Relaxed structures: Pm-3m FeRh(110) on F-43m SiC(110)

1 cell of FeRh(110) on 1 of SiC(110), with [001] along [1-10]; the film is strained by +3.1% and +3.1% in the plane and −3.4% along its normal. The learned potential PET-MAD placed the film on the substrate, for up to three pairs of terminations. DFT then relaxed up to 6 Å on each side of the interface, with the rest of the substrate held and the rest of the film rigid, and the same atoms of each slab alone.

The interface (12 C, 6 Fe, 6 Rh and 12 Si atoms), relaxed in r2SCAN+rVV10:
36
Lattice="3.0762 0 0 0 4.3503 0 0 0 43.2" pbc="T T F"
C 3.074 1.129 7.085
Si 1.534 1.952 7.323
Si 3.075 0.003 8.554
C 1.536 3.291 8.592
C 3.075 1.085 10.136
Si 1.537 2.173 10.163
Si 3.075 0.003 11.677
C 1.536 3.267 11.681
C 0 1.088 13.216
Si 1.538 2.175 13.216
Si 0 0 14.754
C 1.538 3.263 14.754
C 0 1.088 16.292
Si 1.538 2.175 16.292
Si 0 0 17.83
C 1.538 3.263 17.83
C 3.075 1.088 19.369
Si 1.536 2.174 19.368
C 1.537 3.264 20.905
Si 3.075 4.347 20.906
C 0.001 1.109 22.437
Si 1.539 2.17 22.447
C 1.538 3.306 23.898
Si 0 0.006 23.963
Fe 1.538 3.039 25.837
Rh 0 0.982 26.13
Fe 1.538 0.941 28.076
Rh 0 3.126 28.075
Rh 0 0.963 30.137
Fe 1.538 3.133 30.104
Fe 1.538 0.968 32.178
Rh 0 3.143 32.178
Rh 0 0.968 34.217
Fe 1.538 3.143 34.217
Fe 1.538 0.968 36.256
Rh 0 3.143 36.256

The strained slab of Pm-3m FeRh(110) alone (6 Fe and 6 Rh atoms), relaxed in r2SCAN+rVV10:
12
Lattice="3.0762 0 0 0 4.3503 0 0 0 24" pbc="T T F"
Fe 1.539 3.434 6.822
Rh 0.001 1.261 6.959
Fe 1.539 1.253 8.883
Rh 0.001 3.429 8.907
Rh 0.001 1.254 10.966
Fe 1.539 3.428 10.963
Fe 1.539 1.254 13.019
Rh 0.001 3.429 13.019
Rh 0.001 1.254 15.058
Fe 1.539 3.429 15.058
Fe 1.539 1.254 17.097
Rh 0.001 3.429 17.097
